Relaxed structures from a DFT study of these cases:
- the reaction O-H* + SiMe3(OMe) → O-SiMe3* + MeOH (SiMe3(OMe) = methoxytrimethylsilane) on amorphous SiO2 with 4.1 OH per nm²
- methoxytrimethylsilane adsorbed on amorphous SiO2 with 4.1 OH per nm²

They can include metastable forms and reference structures, such as a clean host or a free molecule. Learned potentials proposed many of the starting structures, and made any amorphous part.

A slab (C4H24O61Si30), relaxed in r2SCAN+rVV10 with the first 34 atoms held:
119
Lattice="12.0481 0 0 -0.1842 12.0409 0 0 0 30" pbc="T T F"
H 6.495 8.504 6
H 1.397 2.37 6.221
H 5.891 4.253 6.189
H 11.44 11.547 6.236
O 0.269 11.59 6.618
O 0.771 2.226 6.933
O 8.161 3.645 7.092
H 10.634 4.226 7.212
Si 6.606 3.958 7.436
Si 6.571 8.685 7.449
Si 0.771 0.764 7.654
O 7.192 10.182 7.744
H 2.94 4.14 7.884
Si 9.444 3.98 8.027
O 5.941 2.668 8.148
O 7.549 7.546 8.092
O 5.076 8.57 8.086
O 2.237 0.405 8.21
O 6.488 5.182 8.481
O 9.145 0.083 8.704
O 11.695 0.874 8.784
O 9.067 5.368 8.81
O 3.884 10.753 8.875
O 9.703 2.679 8.951
Si 7.654 6.183 8.968
Si 7.948 10.878 9
Si 3.326 0.06 9.346
Si 10.2 1.178 9.301
Si 4.285 9.267 9.312
O 8.806 9.659 9.647
O 2.968 8.441 9.835
O 6.863 11.426 10.101
O 5.329 9.28 10.562
O 2.308 11.819 10.685
Si 3.009 4.296 9.329
O 3.013 5.891 9.463
O 4.473 1.162 9.661
Si 5.364 2.515 9.668
O 4.376 3.743 9.988
O 1.793 3.595 10.145
O 7.323 6.421 10.537
Si 2.85 7.021 10.574
O 6.53 2.628 10.804
O 10.35 1.096 10.903
Si 9.198 9.474 11.214
O 1.409 6.791 11.282
O 10.685 10.001 11.482
O 11.731 3.268 11.578
O 4.135 7.03 11.58
Si 1.3 3.316 11.665
O 9.001 7.963 11.719
Si 7.107 11.492 11.705
O 9.044 3.178 11.788
Si 10.45 2.353 11.929
Si 4.963 8.402 11.912
O 7.962 0.865 12.035
Si 7.606 2.438 12.007
Si 7.659 7.08 11.968
Si 2.013 0.288 12.138
O 8.18 10.363 12.104
O 1.965 1.923 12.208
O 0.332 11.803 12.368
O 6.407 7.992 12.497
O 1.707 4.579 12.631
O 5.867 11.326 12.729
Si 1.186 6.125 12.752
O 3.971 9.264 12.847
Si 11.432 10.58 12.792
O 7.95 6.041 13.166
O 0.254 9.329 13.326
O 2.768 11.635 13.267
O 10.711 1.806 13.42
O 11.726 6.153 13.353
O 7.105 2.763 13.511
O 1.976 7.187 13.713
O 10.36 11.21 13.857
Si 3.372 10.285 13.953
H 4.046 5.689 14.286
H 4.423 3.964 14.412
Si 1.176 8.472 14.351
Si 5.951 11.281 14.381
Si 10.27 0.661 14.477
H 8.002 10.381 14.477
H 2.286 2.7 14.731
Si 8.281 6.42 14.724
O 8.722 0.958 14.809
H 0.535 2.956 14.822
O 9.725 7.171 14.754
Si 7.355 1.864 14.867
Si 11.227 6.607 14.859
O 2.285 9.511 14.879
O 7.128 10.266 14.867
O 4.571 10.681 14.94
O 6.203 0.737 14.951
C 4.342 4.897 14.975
H 7.023 8.25 15.168
H 5.342 5.138 15.344
C 1.464 2.988 15.392
O 7.137 7.318 15.405
O 0.154 7.8 15.412
O 8.447 5.049 15.592
O 11.174 0.721 15.817
O 1.643 4.317 15.891
H 9.356 4.914 15.914
O 11.224 5.34 15.868
H 0.073 4.949 16.027
H 7.588 3.697 16.058
H 1.402 2.272 16.214
O 7.274 2.776 16.174
Si 3.189 4.749 16.427
H 10.92 1.336 16.507
H 2.535 7.129 16.654
H 3.97 2.47 17.038
C 2.956 6.364 17.307
C 3.801 3.411 17.568
H 3.919 6.736 17.664
H 4.762 3.7 18.001
H 2.295 6.259 18.17
H 3.105 3.222 18.389

A slab (C4H24O61Si30), relaxed in r2SCAN+rVV10 with the first 34 atoms held:
119
Lattice="12.0481 0 0 -0.1842 12.0409 0 0 0 30" pbc="T T F"
H 6.495 8.504 6
H 1.397 2.37 6.221
H 5.891 4.253 6.189
H 11.44 11.547 6.236
O 0.269 11.59 6.618
O 0.771 2.226 6.933
O 8.161 3.645 7.092
H 10.634 4.226 7.212
Si 6.606 3.958 7.436
Si 6.571 8.685 7.449
Si 0.771 0.764 7.654
O 7.192 10.182 7.744
H 2.94 4.14 7.884
Si 9.444 3.98 8.027
O 5.941 2.668 8.148
O 7.549 7.546 8.092
O 5.076 8.57 8.086
O 2.237 0.405 8.21
O 6.488 5.182 8.481
O 9.145 0.083 8.704
O 11.695 0.874 8.784
O 9.067 5.368 8.81
O 3.884 10.753 8.875
O 9.703 2.679 8.951
Si 7.654 6.183 8.968
Si 7.948 10.878 9
Si 3.326 0.06 9.346
Si 10.2 1.178 9.301
Si 4.285 9.267 9.312
O 8.806 9.659 9.647
O 2.968 8.441 9.835
O 6.863 11.426 10.101
O 5.329 9.28 10.562
O 2.308 11.819 10.685
Si 3.009 4.296 9.329
O 3.009 5.891 9.467
O 4.472 1.163 9.661
Si 5.364 2.516 9.669
O 4.376 3.743 9.99
O 1.793 3.593 10.144
O 7.323 6.421 10.537
Si 2.848 7.022 10.577
O 6.529 2.628 10.806
O 10.35 1.094 10.902
Si 9.199 9.474 11.213
O 1.407 6.795 11.286
O 10.687 10.001 11.479
O 11.73 3.266 11.574
O 4.133 7.032 11.582
Si 1.298 3.317 11.664
O 9.001 7.962 11.718
Si 7.109 11.492 11.705
O 9.044 3.178 11.786
Si 10.449 2.352 11.927
Si 4.963 8.403 11.912
O 7.964 0.865 12.033
Si 7.607 2.437 12.007
Si 7.659 7.081 11.968
Si 2.013 0.291 12.137
O 8.182 10.363 12.103
O 1.966 1.926 12.209
O 0.332 11.806 12.364
O 6.407 7.992 12.497
O 1.699 4.581 12.629
O 5.87 11.327 12.731
Si 1.181 6.128 12.756
O 3.973 9.267 12.848
Si 11.436 10.58 12.787
O 7.951 6.041 13.165
O 0.263 9.33 13.316
O 2.768 11.639 13.267
O 10.71 1.804 13.418
O 11.721 6.161 13.358
O 7.114 2.762 13.514
O 1.975 7.187 13.716
O 10.367 11.207 13.855
Si 3.374 10.289 13.952
H 4.116 5.563 14.073
H 4.32 3.812 14.23
Si 1.178 8.476 14.351
Si 5.953 11.282 14.384
Si 10.275 0.658 14.475
H 8.005 10.383 14.497
Si 8.276 6.421 14.724
O 8.725 0.946 14.809
H 2.207 2.674 14.757
H 0.475 3.036 14.842
C 4.358 4.761 14.772
O 9.716 7.184 14.753
Si 7.364 1.86 14.869
Si 11.22 6.625 14.86
O 2.287 9.516 14.878
O 7.125 10.262 14.871
O 4.571 10.684 14.941
O 6.207 0.738 14.953
H 5.393 4.904 15.095
H 7.006 8.24 15.174
C 1.41 3.051 15.403
O 7.123 7.307 15.404
O 0.149 7.816 15.41
O 8.452 5.051 15.591
O 11.181 0.726 15.813
O 1.669 4.397 15.818
H 9.362 4.922 15.915
O 11.218 5.365 15.88
H 0.075 4.996 16.036
H 7.607 3.694 16.058
O 7.296 2.772 16.177
H 1.317 2.393 16.27
Si 3.255 4.774 16.273
H 2.998 7.24 16.312
H 10.904 1.318 16.514
H 3.882 2.489 17.027
C 3.172 6.457 17.05
C 3.829 3.481 17.482
H 4.125 6.682 17.535
H 4.838 3.717 17.829
H 2.388 6.519 17.807
H 3.177 3.422 18.357

A slab (C4H24O61Si30), relaxed in r2SCAN+rVV10 with the first 34 atoms held:
119
Lattice="12.0481 0 0 -0.1842 12.0409 0 0 0 30" pbc="T T F"
H 6.495 8.504 6
H 1.397 2.37 6.221
H 5.891 4.253 6.189
H 11.44 11.547 6.236
O 0.269 11.59 6.618
O 0.771 2.226 6.933
O 8.161 3.645 7.092
H 10.634 4.226 7.212
Si 6.606 3.958 7.436
Si 6.571 8.685 7.449
Si 0.771 0.764 7.654
O 7.192 10.182 7.744
H 2.94 4.14 7.884
Si 9.444 3.98 8.027
O 5.941 2.668 8.148
O 7.549 7.546 8.092
O 5.076 8.57 8.086
O 2.237 0.405 8.21
O 6.488 5.182 8.481
O 9.145 0.083 8.704
O 11.695 0.874 8.784
O 9.067 5.368 8.81
O 3.884 10.753 8.875
O 9.703 2.679 8.951
Si 7.654 6.183 8.968
Si 7.948 10.878 9
Si 3.326 0.06 9.346
Si 10.2 1.178 9.301
Si 4.285 9.267 9.312
O 8.806 9.659 9.647
O 2.968 8.441 9.835
O 6.863 11.426 10.101
O 5.329 9.28 10.562
O 2.308 11.819 10.685
Si 3.011 4.296 9.329
O 3.008 5.891 9.467
O 4.472 1.163 9.661
Si 5.364 2.516 9.669
O 4.378 3.744 9.99
O 1.796 3.59 10.141
O 7.323 6.422 10.536
Si 2.846 7.023 10.577
O 6.529 2.627 10.808
O 10.353 1.097 10.903
Si 9.197 9.473 11.213
O 1.405 6.796 11.286
O 10.683 10.006 11.48
O 11.73 3.276 11.566
O 4.133 7.032 11.581
Si 1.299 3.32 11.661
O 9.002 7.962 11.719
Si 7.108 11.492 11.704
O 9.044 3.179 11.787
Si 10.453 2.36 11.922
Si 4.963 8.402 11.912
O 7.969 0.863 12.027
Si 7.608 2.435 12.008
Si 7.66 7.078 11.969
Si 2.012 0.292 12.137
O 8.177 10.36 12.105
O 1.961 1.926 12.208
O 0.332 11.805 12.37
O 6.407 7.988 12.499
O 1.703 4.583 12.625
O 5.869 11.329 12.73
Si 1.183 6.128 12.757
O 3.973 9.267 12.846
Si 11.431 10.582 12.79
O 7.955 6.035 13.161
O 0.254 9.33 13.319
O 2.772 11.642 13.265
O 10.726 1.814 13.412
O 11.725 6.158 13.364
O 7.118 2.751 13.517
O 1.976 7.193 13.714
Si 3.374 10.291 13.949
O 10.357 11.208 13.857
H 4.159 5.558 14.034
H 4.316 3.804 14.207
Si 1.177 8.478 14.349
H 7.985 10.338 14.419
Si 5.955 11.274 14.383
Si 10.282 0.676 14.464
C 4.383 4.756 14.74
Si 8.286 6.398 14.723
O 8.727 0.927 14.795
H 2.226 2.694 14.775
H 0.495 3.078 14.831
O 9.717 7.178 14.754
Si 7.37 1.848 14.871
Si 11.223 6.624 14.865
O 2.282 9.524 14.874
O 7.13 10.251 14.857
O 4.571 10.681 14.941
O 6.212 0.727 14.96
H 5.423 4.872 15.057
H 6.995 8.199 15.176
C 1.424 3.093 15.401
O 7.127 7.27 15.414
O 0.149 7.821 15.413
O 8.476 5.021 15.574
O 11.213 0.887 15.771
O 1.694 4.444 15.794
H 9.386 4.891 15.897
O 11.223 5.373 15.892
H 7.628 3.669 16.071
H 0.077 5.003 16.05
O 7.294 2.755 16.181
Si 3.282 4.814 16.242
H 3.073 7.284 16.229
H 1.301 2.456 16.279
H 10.99 0.419 16.577
H 3.921 2.545 17.038
C 3.225 6.513 16.985
C 3.846 3.542 17.48
H 4.178 6.73 17.473
H 2.435 6.607 17.733
H 4.844 3.796 17.845
H 3.176 3.486 18.341

A slab (C4H24O61Si30), relaxed in r2SCAN+rVV10 with the first 34 atoms held:
119
Lattice="12.0481 0 0 -0.1842 12.0409 0 0 0 30" pbc="T T F"
H 6.495 8.504 6
H 1.397 2.37 6.221
H 5.891 4.253 6.189
H 11.44 11.547 6.236
O 0.269 11.59 6.618
O 0.771 2.226 6.933
O 8.161 3.645 7.092
H 10.634 4.226 7.212
Si 6.606 3.958 7.436
Si 6.571 8.685 7.449
Si 0.771 0.764 7.654
O 7.192 10.182 7.744
H 2.94 4.14 7.884
Si 9.444 3.98 8.027
O 5.941 2.668 8.148
O 7.549 7.546 8.092
O 5.076 8.57 8.086
O 2.237 0.405 8.21
O 6.488 5.182 8.481
O 9.145 0.083 8.704
O 11.695 0.874 8.784
O 9.067 5.368 8.81
O 3.884 10.753 8.875
O 9.703 2.679 8.951
Si 7.654 6.183 8.968
Si 7.948 10.878 9
Si 3.326 0.06 9.346
Si 10.2 1.178 9.301
Si 4.285 9.267 9.312
O 8.806 9.659 9.647
O 2.968 8.441 9.835
O 6.863 11.426 10.101
O 5.329 9.28 10.562
O 2.308 11.819 10.685
Si 3.011 4.295 9.331
O 3.003 5.89 9.465
O 4.471 1.166 9.662
Si 5.367 2.517 9.673
O 4.381 3.748 9.99
O 1.803 3.593 10.158
O 7.322 6.417 10.536
Si 2.847 7.022 10.575
O 6.521 2.634 10.824
O 10.345 1.083 10.901
Si 9.201 9.472 11.213
O 1.402 6.792 11.281
O 10.693 9.986 11.483
O 11.724 3.254 11.553
O 4.13 7.029 11.581
Si 1.289 3.308 11.669
O 9.003 7.959 11.713
Si 7.111 11.489 11.705
O 9.047 3.176 11.775
Si 10.447 2.343 11.922
Si 4.962 8.402 11.911
O 7.96 0.864 12.03
Si 7.612 2.436 12.016
Si 7.658 7.083 11.964
Si 2.014 0.285 12.139
O 8.191 10.367 12.102
O 1.961 1.921 12.223
O 0.334 11.794 12.352
O 6.408 7.999 12.486
O 1.658 4.576 12.646
Si 1.155 6.13 12.746
O 5.87 11.32 12.73
Si 11.451 10.563 12.786
O 3.972 9.255 12.854
O 7.933 6.051 13.171
O 11.693 6.171 13.348
O 0.28 9.312 13.312
O 2.763 11.619 13.263
O 10.715 1.798 13.41
H 4.195 3.86 13.421
O 7.163 2.756 13.539
H 5.606 4.925 13.538
O 1.961 7.162 13.725
O 10.406 11.19 13.874
C 4.671 4.644 14.022
H 4.014 5.518 14.046
Si 3.373 10.279 13.958
Si 1.181 8.461 14.359
Si 5.957 11.284 14.381
Si 10.312 0.648 14.473
H 8.026 10.447 14.582
Si 8.211 6.477 14.733
O 9.679 7.201 14.748
O 8.749 0.874 14.791
H 2.995 1.89 14.799
Si 11.176 6.64 14.841
Si 7.422 1.836 14.878
O 2.293 9.496 14.888
O 7.126 10.262 14.872
O 4.574 10.688 14.939
O 6.238 0.737 14.953
H 7.021 8.37 15.117
O 4.966 4.19 15.333
H 1.767 4.529 15.345
O 7.08 7.429 15.344
O 0.134 7.799 15.409
O 8.302 5.137 15.645
O 11.222 0.757 15.806
C 3.241 1.913 15.864
O 11.126 5.368 15.859
H 4.008 1.159 16.042
H 9.195 4.939 15.965
H 7.45 3.671 16.093
O 7.488 2.704 16.215
H -0.075 5.019 16.163
C 2.28 4.711 16.295
H 2.34 1.62 16.41
Si 3.809 3.614 16.364
H 2.497 5.777 16.383
H 10.933 1.358 16.494
H 1.622 4.421 17.123
H 5.504 3.05 18.042
C 4.584 3.637 18.049
H 4.836 4.655 18.352
H 3.915 3.212 18.8

A slab (C4H24O61Si30), relaxed in r2SCAN+rVV10 with the first 34 atoms held:
119
Lattice="12.0481 0 0 -0.1842 12.0409 0 0 0 30" pbc="T T F"
H 6.495 8.504 6
H 1.397 2.37 6.221
H 5.891 4.253 6.189
H 11.44 11.547 6.236
O 0.269 11.59 6.618
O 0.771 2.226 6.933
O 8.161 3.645 7.092
H 10.634 4.226 7.212
Si 6.606 3.958 7.436
Si 6.571 8.685 7.449
Si 0.771 0.764 7.654
O 7.192 10.182 7.744
H 2.94 4.14 7.884
Si 9.444 3.98 8.027
O 5.941 2.668 8.148
O 7.549 7.546 8.092
O 5.076 8.57 8.086
O 2.237 0.405 8.21
O 6.488 5.182 8.481
O 9.145 0.083 8.704
O 11.695 0.874 8.784
O 9.067 5.368 8.81
O 3.884 10.753 8.875
O 9.703 2.679 8.951
Si 7.654 6.183 8.968
Si 7.948 10.878 9
Si 3.326 0.06 9.346
Si 10.2 1.178 9.301
Si 4.285 9.267 9.312
O 8.806 9.659 9.647
O 2.968 8.441 9.835
O 6.863 11.426 10.101
O 5.329 9.28 10.562
O 2.308 11.819 10.685
Si 3.015 4.293 9.331
O 2.996 5.889 9.469
O 4.469 1.167 9.66
Si 5.367 2.516 9.672
O 4.389 3.753 9.988
O 1.812 3.58 10.153
O 7.316 6.417 10.535
Si 2.843 7.023 10.576
O 6.527 2.624 10.816
O 10.355 1.093 10.901
Si 9.197 9.469 11.214
O 1.399 6.805 11.287
O 11.728 3.28 11.541
O 10.685 9.989 11.496
O 4.13 7.028 11.578
Si 1.296 3.309 11.667
O 8.998 7.956 11.711
Si 7.11 11.489 11.704
O 9.045 3.181 11.766
Si 10.454 2.364 11.909
Si 4.958 8.401 11.91
O 7.974 0.858 12.027
Si 7.616 2.43 12.008
Si 7.652 7.081 11.963
Si 2.013 0.283 12.142
O 8.181 10.358 12.103
O 1.941 1.915 12.223
O 0.336 11.782 12.367
O 6.403 7.995 12.489
O 1.676 4.581 12.634
Si 1.161 6.126 12.747
O 5.87 11.323 12.728
O 3.963 9.255 12.848
Si 11.434 10.57 12.804
H 4.844 4.447 13.003
O 7.929 6.047 13.167
O 0.244 9.312 13.348
O 2.762 11.618 13.27
O 10.731 1.831 13.399
O 11.698 6.157 13.353
O 7.16 2.746 13.526
O 1.958 7.162 13.731
O 10.378 11.212 13.879
Si 3.371 10.276 13.958
C 4.676 4.564 14.075
H 3.944 5.367 14.221
Si 1.171 8.455 14.369
Si 5.963 11.267 14.379
Si 10.322 0.694 14.465
H 5.618 4.868 14.542
H 8.019 10.386 14.481
O 4.227 3.326 14.602
Si 8.221 6.469 14.725
O 9.675 7.22 14.737
O 8.767 0.923 14.812
Si 11.166 6.631 14.837
Si 7.403 1.839 14.876
O 2.285 9.496 14.888
O 7.14 10.24 14.85
O 4.581 10.667 14.936
O 6.256 0.708 14.97
H 7.002 8.335 15.13
H 1.192 3.583 15.22
O 7.076 7.395 15.357
O 0.133 7.776 15.421
O 8.342 5.124 15.631
O 11.294 0.944 15.736
H 2.564 0.988 15.665
H 1.922 5.143 15.719
O 11.053 5.36 15.847
H 9.257 4.951 15.919
C 1.807 4.085 15.974
H 11.838 4.812 15.991
Si 3.483 3.234 16.075
H 7.573 3.695 16.057
O 7.35 2.75 16.184
C 3.201 1.437 16.431
H 11.246 0.346 16.483
H 4.14 0.884 16.461
H 1.322 4.01 16.953
H 4.729 5.115 17.107
H 2.7 1.313 17.395
C 4.484 4.088 17.392
H 5.421 3.559 17.572
H 3.93 4.133 18.333

A slab (C4H24O61Si30), relaxed in r2SCAN+rVV10 with the first 34 atoms held:
119
Lattice="12.0481 0 0 -0.1842 12.0409 0 0 0 30" pbc="T T F"
H 6.495 8.504 6
H 1.397 2.37 6.221
H 5.891 4.253 6.189
H 11.44 11.547 6.236
O 0.269 11.59 6.618
O 0.771 2.226 6.933
O 8.161 3.645 7.092
H 10.634 4.226 7.212
Si 6.606 3.958 7.436
Si 6.571 8.685 7.449
Si 0.771 0.764 7.654
O 7.192 10.182 7.744
H 2.94 4.14 7.884
Si 9.444 3.98 8.027
O 5.941 2.668 8.148
O 7.549 7.546 8.092
O 5.076 8.57 8.086
O 2.237 0.405 8.21
O 6.488 5.182 8.481
O 9.145 0.083 8.704
O 11.695 0.874 8.784
O 9.067 5.368 8.81
O 3.884 10.753 8.875
O 9.703 2.679 8.951
Si 7.654 6.183 8.968
Si 7.948 10.878 9
Si 3.326 0.06 9.346
Si 10.2 1.178 9.301
Si 4.285 9.267 9.312
O 8.806 9.659 9.647
O 2.968 8.441 9.835
O 6.863 11.426 10.101
O 5.329 9.28 10.562
O 2.308 11.819 10.685
Si 3.009 4.296 9.329
O 3.01 5.891 9.465
O 4.473 1.163 9.661
Si 5.363 2.516 9.669
O 4.375 3.742 9.99
O 1.792 3.595 10.143
O 7.324 6.422 10.537
Si 2.848 7.022 10.576
O 6.529 2.629 10.806
O 10.349 1.093 10.903
Si 9.199 9.474 11.213
O 1.406 6.794 11.284
O 10.686 10.003 11.478
O 11.729 3.266 11.573
O 4.132 7.032 11.582
Si 1.297 3.318 11.662
O 9.001 7.963 11.719
Si 7.108 11.491 11.705
O 9.044 3.178 11.788
Si 10.449 2.351 11.927
Si 4.962 8.403 11.912
O 7.963 0.865 12.032
Si 7.606 2.437 12.007
Si 7.659 7.081 11.968
Si 2.014 0.292 12.136
O 8.182 10.364 12.104
O 1.966 1.927 12.208
O 0.333 11.807 12.364
O 6.406 7.991 12.498
O 1.697 4.58 12.629
O 5.87 11.325 12.732
Si 1.181 6.128 12.754
O 3.971 9.268 12.846
Si 11.437 10.58 12.785
O 7.953 6.041 13.165
O 0.264 9.33 13.311
O 2.769 11.641 13.267
O 10.711 1.803 13.417
O 11.722 6.161 13.357
O 7.113 2.761 13.515
O 1.975 7.188 13.715
O 10.371 11.206 13.857
Si 3.373 10.29 13.951
H 4.107 5.603 14.079
H 4.287 3.845 14.171
Si 1.179 8.478 14.347
Si 5.953 11.28 14.385
Si 10.276 0.658 14.474
H 8.007 10.385 14.51
H 2.201 2.67 14.747
C 4.349 4.773 14.745
Si 8.28 6.418 14.725
O 8.725 0.943 14.805
O 9.719 7.181 14.757
Si 7.364 1.858 14.868
H 0.472 3.039 14.851
Si 11.223 6.624 14.86
O 2.286 9.517 14.877
O 7.123 10.259 14.873
O 4.571 10.683 14.94
O 6.208 0.736 14.955
H 5.393 4.888 15.053
H 7.005 8.233 15.175
C 1.411 3.042 15.405
O 7.126 7.301 15.408
O 0.15 7.818 15.409
O 8.458 5.046 15.589
O 11.177 0.732 15.816
O 1.68 4.381 15.835
H 9.367 4.918 15.913
O 11.228 5.364 15.88
H 0.085 4.996 16.04
H 7.611 3.69 16.058
O 7.298 2.77 16.177
H 1.322 2.373 16.263
Si 3.275 4.747 16.267
H 2.81 7.175 16.423
H 10.881 1.31 16.522
H 3.939 2.446 16.945
C 3.206 6.407 17.088
C 3.874 3.423 17.432
H 4.215 6.717 17.372
H 4.88 3.661 17.785
H 2.592 6.39 17.991
H 3.224 3.327 18.305

A slab (C3H20O60Si30), relaxed in r2SCAN+rVV10 with the first 34 atoms held:
113
Lattice="12.0481 0 0 -0.1842 12.0409 0 0 0 30" pbc="T T F"
H 6.495 8.504 6
H 1.397 2.37 6.221
H 5.891 4.253 6.189
H 11.44 11.547 6.236
O 0.269 11.59 6.618
O 0.771 2.226 6.933
O 8.161 3.645 7.092
H 10.634 4.226 7.212
Si 6.606 3.958 7.436
Si 6.571 8.685 7.449
Si 0.771 0.764 7.654
O 7.192 10.182 7.744
H 2.94 4.14 7.884
Si 9.444 3.98 8.027
O 5.941 2.668 8.148
O 7.549 7.546 8.092
O 5.076 8.57 8.086
O 2.237 0.405 8.21
O 6.488 5.182 8.481
O 9.145 0.083 8.704
O 11.695 0.874 8.784
O 9.067 5.368 8.81
O 3.884 10.753 8.875
O 9.703 2.679 8.951
Si 7.654 6.183 8.968
Si 7.948 10.878 9
Si 3.326 0.06 9.346
Si 10.2 1.178 9.301
Si 4.285 9.267 9.312
O 8.806 9.659 9.647
O 2.968 8.441 9.835
O 6.863 11.426 10.101
O 5.329 9.28 10.562
O 2.308 11.819 10.685
Si 3.012 4.296 9.333
O 3.011 5.893 9.464
O 4.472 1.164 9.661
Si 5.367 2.515 9.671
O 4.382 3.745 9.988
O 1.803 3.604 10.166
O 7.317 6.422 10.534
Si 2.853 7.022 10.577
O 6.532 2.628 10.812
O 10.352 1.091 10.902
Si 9.204 9.469 11.209
O 1.415 6.787 11.295
O 10.699 9.981 11.463
O 11.732 3.264 11.574
O 4.138 7.031 11.581
Si 1.3 3.313 11.682
O 9.002 7.957 11.713
Si 7.114 11.488 11.705
O 9.051 3.173 11.791
Si 10.456 2.345 11.931
Si 4.963 8.405 11.913
O 7.968 0.861 12.03
Si 7.613 2.433 12.011
Si 7.654 7.085 11.962
Si 2.016 0.288 12.14
O 8.192 10.362 12.1
O 1.964 1.921 12.222
O 0.335 11.797 12.354
O 6.41 8.002 12.493
O 1.686 4.573 12.664
O 5.878 11.32 12.735
Si 1.179 6.123 12.761
O 3.97 9.263 12.849
Si 11.449 10.563 12.768
O 7.933 6.045 13.162
O 0.288 9.317 13.291
O 2.768 11.63 13.267
O 10.725 1.79 13.417
O 11.71 6.162 13.353
O 7.134 2.749 13.526
O 1.967 7.166 13.742
O 10.374 11.175 13.836
Si 3.377 10.287 13.955
Si 1.186 8.476 14.348
Si 5.963 11.274 14.387
Si 10.305 0.628 14.463
H 8.017 10.385 14.515
Si 8.251 6.455 14.714
O 9.699 7.208 14.72
O 8.753 0.909 14.799
Si 11.201 6.649 14.837
Si 7.404 1.837 14.871
O 2.292 9.51 14.885
O 7.131 10.245 14.87
O 4.578 10.681 14.941
O 6.238 0.725 14.966
H 7.012 8.298 15.157
O 7.114 7.361 15.385
O 0.127 7.838 15.402
O 8.418 5.098 15.605
O 11.225 0.654 15.788
H 9.339 4.943 15.87
O 11.233 5.405 15.873
H 7.607 3.691 16.048
H 2.19 4.786 16.032
O 7.383 2.749 16.182
H 11.072 1.333 16.449
H 2.137 6.393 16.767
C 1.879 5.344 16.92
H 0.283 2.69 17.004
Si 0.072 5.11 17.272
H 10.703 3.107 17.626
C 11.773 3.33 17.691
H 2.478 4.977 17.758
H 11.659 7.31 18.273
C 11.497 6.273 18.576
H 0.051 3.086 18.704
H 10.427 6.138 18.751
H -0.036 6.12 19.527

A slab (C3H20O60Si30), relaxed in r2SCAN+rVV10 with the first 34 atoms held:
113
Lattice="12.0481 0 0 -0.1842 12.0409 0 0 0 30" pbc="T T F"
H 6.495 8.504 6
H 1.397 2.37 6.221
H 5.891 4.253 6.189
H 11.44 11.547 6.236
O 0.269 11.59 6.618
O 0.771 2.226 6.933
O 8.161 3.645 7.092
H 10.634 4.226 7.212
Si 6.606 3.958 7.436
Si 6.571 8.685 7.449
Si 0.771 0.764 7.654
O 7.192 10.182 7.744
H 2.94 4.14 7.884
Si 9.444 3.98 8.027
O 5.941 2.668 8.148
O 7.549 7.546 8.092
O 5.076 8.57 8.086
O 2.237 0.405 8.21
O 6.488 5.182 8.481
O 9.145 0.083 8.704
O 11.695 0.874 8.784
O 9.067 5.368 8.81
O 3.884 10.753 8.875
O 9.703 2.679 8.951
Si 7.654 6.183 8.968
Si 7.948 10.878 9
Si 3.326 0.06 9.346
Si 10.2 1.178 9.301
Si 4.285 9.267 9.312
O 8.806 9.659 9.647
O 2.968 8.441 9.835
O 6.863 11.426 10.101
O 5.329 9.28 10.562
O 2.308 11.819 10.685
Si 3.01 4.29 9.332
O 2.997 5.886 9.471
O 4.472 1.164 9.661
Si 5.367 2.515 9.671
O 4.383 3.746 9.988
O 1.803 3.579 10.152
O 7.316 6.418 10.535
Si 2.847 7.022 10.577
O 6.532 2.625 10.811
O 10.351 1.089 10.902
Si 9.201 9.467 11.211
O 1.406 6.804 11.292
O 10.696 9.974 11.477
O 11.732 3.264 11.571
O 4.134 7.03 11.578
Si 1.3 3.305 11.671
O 8.999 7.955 11.711
Si 7.112 11.487 11.705
O 9.051 3.171 11.787
Si 10.456 2.345 11.928
Si 4.96 8.403 11.911
O 7.965 0.86 12.037
Si 7.612 2.433 12.012
Si 7.651 7.083 11.962
Si 2.013 0.28 12.143
O 8.19 10.362 12.1
O 1.954 1.914 12.225
O 0.335 11.78 12.362
O 6.407 8.002 12.489
O 1.696 4.577 12.631
O 5.872 11.319 12.73
Si 1.176 6.122 12.751
Si 11.442 10.553 12.786
O 3.967 9.257 12.85
O 7.929 6.049 13.167
O 0.263 9.303 13.328
O 2.765 11.622 13.27
O 10.726 1.794 13.417
O 11.712 6.145 13.353
O 7.136 2.757 13.525
O 1.969 7.156 13.738
O 10.366 11.182 13.846
Si 3.373 10.278 13.959
Si 1.182 8.454 14.365
Si 5.958 11.279 14.382
Si 10.306 0.636 14.469
H 8.024 10.414 14.532
Si 8.24 6.476 14.718
O 9.702 7.205 14.725
O 8.759 0.929 14.819
Si 11.194 6.621 14.841
Si 7.4 1.848 14.873
O 2.291 9.495 14.888
O 7.133 10.26 14.868
O 4.576 10.681 14.939
O 6.238 0.731 14.957
H 0.684 2.83 15.043
H 7.025 8.346 15.135
H 1.95 4.037 15.287
O 7.112 7.408 15.366
O 0.142 7.785 15.419
O 8.369 5.128 15.627
O 11.244 0.669 15.784
C 1.22 3.407 15.8
O 11.162 5.358 15.845
H 9.283 4.977 15.918
H 7.571 3.708 16.048
O 7.364 2.761 16.182
H 11.097 1.349 16.445
H 1.78 2.699 16.416
Si 0.077 4.425 16.848
H 10.117 2.955 17.158
H 1.718 6.178 17.419
C 10.899 3.384 17.796
C 1.021 5.552 17.98
H 11.388 2.572 18.341
H 10.376 3.99 18.541
H 0.352 6.214 18.535
H 1.604 4.978 18.703
